Relaxed surfaces of SrKAuTe (P4/mmm)

Miller indices refer to the conventional cell with roughly a = 4.7 Å, c = 6.7 Å. A slab's termination, or an adsorbate's site, needn't be the most stable one. Unless it was free, the lattice is the bulk crystal's, which may come from another functional.

A (001) slab (2 Au, 2 K, 2 Sr and 2 Te atoms), relaxed in r2SCAN+rVV10 with the first 4 atoms held:
8
Lattice="4.6587 0 0 0 4.6587 0 0 0 25.5737" pbc="T T F"
Au 0 0 11.118
K 2.329 2.329 11.118
Sr 0 0 14.456
Te 2.329 2.329 14.456
Te 2.329 2.329 7.709
Sr 0 0 7.904
Au 0 0 17.634
K 2.329 2.329 17.829

A (110) slab (5 Au, 5 K, 5 Sr and 5 Te atoms), relaxed in r2SCAN+rVV10:
20
Lattice="6.5885 0 0 0 6.6758 0 0 0 28.7369" pbc="T T F"
K 3.294 3.338 7.606
Te 3.294 0 7.741
Au 0 3.338 7.763
Sr 0 0 7.927
Sr 3.294 0 11.047
Au 3.294 3.338 10.997
Te 0 0 11.112
K 0 3.338 11.064
Sr 0 0 14.368
Te 3.294 0 14.368
Au 0 3.338 14.368
K 3.294 3.338 14.368
Te 0 0 17.625
Sr 3.294 0 17.69
K 0 3.338 17.673
Au 3.294 3.338 17.74
Sr 0 0 20.81
Te 3.294 0 20.996
Au 0 3.338 20.974
K 3.294 3.338 21.131

A (113) slab (7 Au, 7 K, 7 Sr and 7 Te atoms), relaxed in r2SCAN+rVV10 with the first 12 atoms held:
28
Lattice="6.5885 0 0 3.2942 11.9262 0 0 0 29.3899" pbc="T T F"
Sr 3.294 10.204 12.39
Te 6.588 10.204 12.39
Au 3.294 2.876 13.312
K 6.588 2.876 13.312
Te 3.294 7.474 14.234
Sr 6.588 7.474 14.234
K 3.294 0.146 15.156
Au 6.588 0.146 15.156
Sr 3.294 4.744 16.078
Te 6.588 4.744 16.078
K 3.294 9.342 17
Au 6.588 9.342 17
K 3.294 11.071 7.811
Au 6.588 11.218 7.993
K 6.588 8.309 9.586
Au 3.294 8.445 9.762
Te 6.588 1.078 10.507
Sr 3.294 0.901 10.655
K 3.294 5.591 11.422
Au 6.588 5.746 11.633
Sr 6.588 1.92 17.74
Te 3.294 2.112 17.985
Au 3.294 6.571 18.813
K 6.588 6.539 18.963
Sr 6.588 11.172 19.64
Te 3.294 11.362 19.778
Sr 3.294 8.557 21.251
Te 6.588 8.588 21.611

A (112) slab (7 Au, 7 K, 7 Sr and 7 Te atoms), relaxed in r2SCAN+rVV10 with the first 16 atoms held:
28
Lattice="6.5885 0 0 0 9.3795 0 0 0 31.9726" pbc="T T F"
K 0 0.062 12.469
Au 3.294 0.062 12.469
Sr 0 4.752 12.469
Te 3.294 4.752 12.469
Te 0 2.438 14.814
Sr 3.294 2.438 14.814
Au 0 7.127 14.814
K 3.294 7.127 14.814
Sr 0 0.124 17.159
Te 3.294 0.124 17.159
K 0 4.813 17.159
Au 3.294 4.813 17.159
Au 0 2.499 19.503
K 3.294 2.499 19.503
Te 0 7.189 19.503
Sr 3.294 7.189 19.503
Te 3.294 9.313 7.765
Sr 0 0.022 8.115
K 3.294 2.452 9.979
Au 0 2.413 10.143
Te 0 6.902 10.072
Sr 3.294 7.228 10.243
Au 3.294 0.031 21.694
Sr 0 4.96 21.732
K 0 0.193 21.915
Te 3.294 4.794 21.9
Au 0 7.032 24.032
K 3.294 7.256 24.138

A (111) slab (5 Au, 5 K, 5 Sr and 5 Te atoms), relaxed in r2SCAN+rVV10 with the first 8 atoms held:
20
Lattice="6.5885 0 0 3.2942 7.4444 0 0 0 28.8536" pbc="T T F"
Sr 3.294 4.529 12.211
Te 6.588 4.529 12.211
K 3.294 0.078 13.688
Au 6.588 0.078 13.688
Te 3.294 3.071 15.165
Sr 6.588 3.071 15.165
K 3.294 6.064 16.642
Au 6.588 6.064 16.642
K 3.294 3.049 7.675
Au 6.588 3.332 7.779
Te 3.294 5.995 9.225
Sr 6.588 5.934 9.373
Au 3.294 1.53 10.631
K 6.588 1.569 10.609
Sr 3.294 1.569 18.126
Te 6.588 1.68 18.111
Au 3.294 4.534 19.617
K 6.588 4.651 19.738
Sr 3.294 7.386 20.786
Te 3.294 0.297 21.118

A (111) slab (10 Au, 10 K, 10 Sr and 10 Te atoms), relaxed in r2SCAN+rVV10:
40
Lattice="6.5885 0 0 0 14.8887 0 0 0 30.3307" pbc="T T F"
K 3.294 3.16 7.548
Au 0 3.453 7.745
Te 0 13.312 9.168
Te 3.294 5.992 9.263
Sr 0 6.014 9.437
Sr 3.294 13.623 9.558
K 0 1.572 10.467
Au 3.294 1.657 10.583
K 3.294 9.02 10.592
Au 0 8.939 10.811
Te 0 4.459 12.244
Sr 3.294 4.641 12.244
Sr 0 11.942 12.154
Te 3.294 11.948 12.238
Au 0 0.129 13.531
K 3.294 0.094 13.681
Au 3.294 7.585 13.651
K 0 7.47 13.778
Sr 0 3.071 15.165
Te 3.294 3.071 15.165
Te 0 10.516 15.165
Sr 3.294 10.516 15.165
K 3.294 6.048 16.65
K 0 13.561 16.553
Au 3.294 13.446 16.68
Au 0 6.013 16.799
Sr 3.294 1.501 18.086
Te 0 1.683 18.086
Te 3.294 9.083 18.092
Sr 0 9.089 18.177
Au 0 12.092 19.519
Au 3.294 4.486 19.747
K 3.294 12.011 19.739
K 0 4.57 19.864
Sr 3.294 7.408 20.773
Sr 0 0.128 20.894
Te 3.294 0.15 21.068
Te 0 7.719 21.162
Au 0 2.69 22.586
K 3.294 2.982 22.783

A (100) slab (6 Au, 6 K, 6 Sr and 6 Te atoms), relaxed in r2SCAN+rVV10:
24
Lattice="6.6758 0 0 0 9.3175 0 0 0 29.5362" pbc="T T F"
K 3.338 2.329 7.585
Te 0 2.329 7.884
Au 3.338 4.678 10.023
Au 3.338 9.298 10.023
Sr 0 0.162 10.176
Sr 0 4.497 10.176
K 3.338 2.329 12.34
Te 0 6.988 12.338
K 3.338 6.988 12.378
Te 0 2.329 12.549
Sr 0 0 14.768
Au 3.338 0 14.768
Sr 0 4.659 14.768
Au 3.338 4.659 14.768
Te 0 6.988 16.988
Te 0 2.329 17.198
K 3.338 2.329 17.158
K 3.338 6.988 17.196
Sr 0 4.82 19.361
Sr 0 9.156 19.361
Au 3.338 0.02 19.513
Au 3.338 4.639 19.513
Te 0 6.988 21.653
K 3.338 6.988 21.951

A (113) slab (14 Au, 14 K, 14 Sr and 14 Te atoms), relaxed in r2SCAN+rVV10:
56
Lattice="6.5885 0 0 0 23.8524 0 0 0 28.4679" pbc="T T F"
Te 3.294 23.726 7.654
Sr 0 23.654 7.991
K 0 4.627 8.533
K 3.294 16.461 8.666
Au 3.294 4.867 8.789
Au 0 16.679 8.857
Te 0 20.946 9.55
Te 3.294 9.272 9.557
Sr 3.294 21.265 9.815
Sr 0 9.243 10.008
K 3.294 1.984 10.31
Au 0 1.855 10.408
K 0 13.881 10.458
Au 3.294 13.912 10.721
Te 0 6.416 11.432
Sr 3.294 6.513 11.389
Te 3.294 18.39 11.444
Sr 0 18.335 11.487
K 0 22.938 12.346
K 3.294 11.103 12.399
Au 0 11.191 12.44
Au 3.294 23.119 12.374
Sr 0 3.669 13.21
Te 3.294 3.723 13.233
Sr 3.294 15.64 13.301
Te 0 15.637 13.373
K 0 8.335 14.234
Au 3.294 8.335 14.234
Au 0 20.261 14.234
K 3.294 20.261 14.234
Te 0 1.033 15.094
Sr 3.294 1.031 15.167
Te 3.294 12.947 15.235
Sr 0 13.001 15.258
Au 0 5.479 16.028
K 3.294 5.567 16.069
Au 3.294 17.403 16.094
K 0 17.585 16.122
Te 0 10.255 17.036
Te 3.294 22.133 17.024
Sr 0 22.187 16.981
Sr 3.294 10.158 17.079
Au 3.294 2.758 17.747
K 0 2.789 18.01
Au 0 14.816 18.06
K 3.294 14.686 18.158
Sr 0 7.427 18.46
Sr 3.294 19.257 18.653
Te 3.294 7.398 18.91
Te 0 19.577 18.918
Au 0 23.843 19.611
Au 3.294 11.803 19.679
K 3.294 0.209 19.802
K 0 12.043 19.935
Sr 0 16.868 20.476
Te 3.294 16.797 20.814
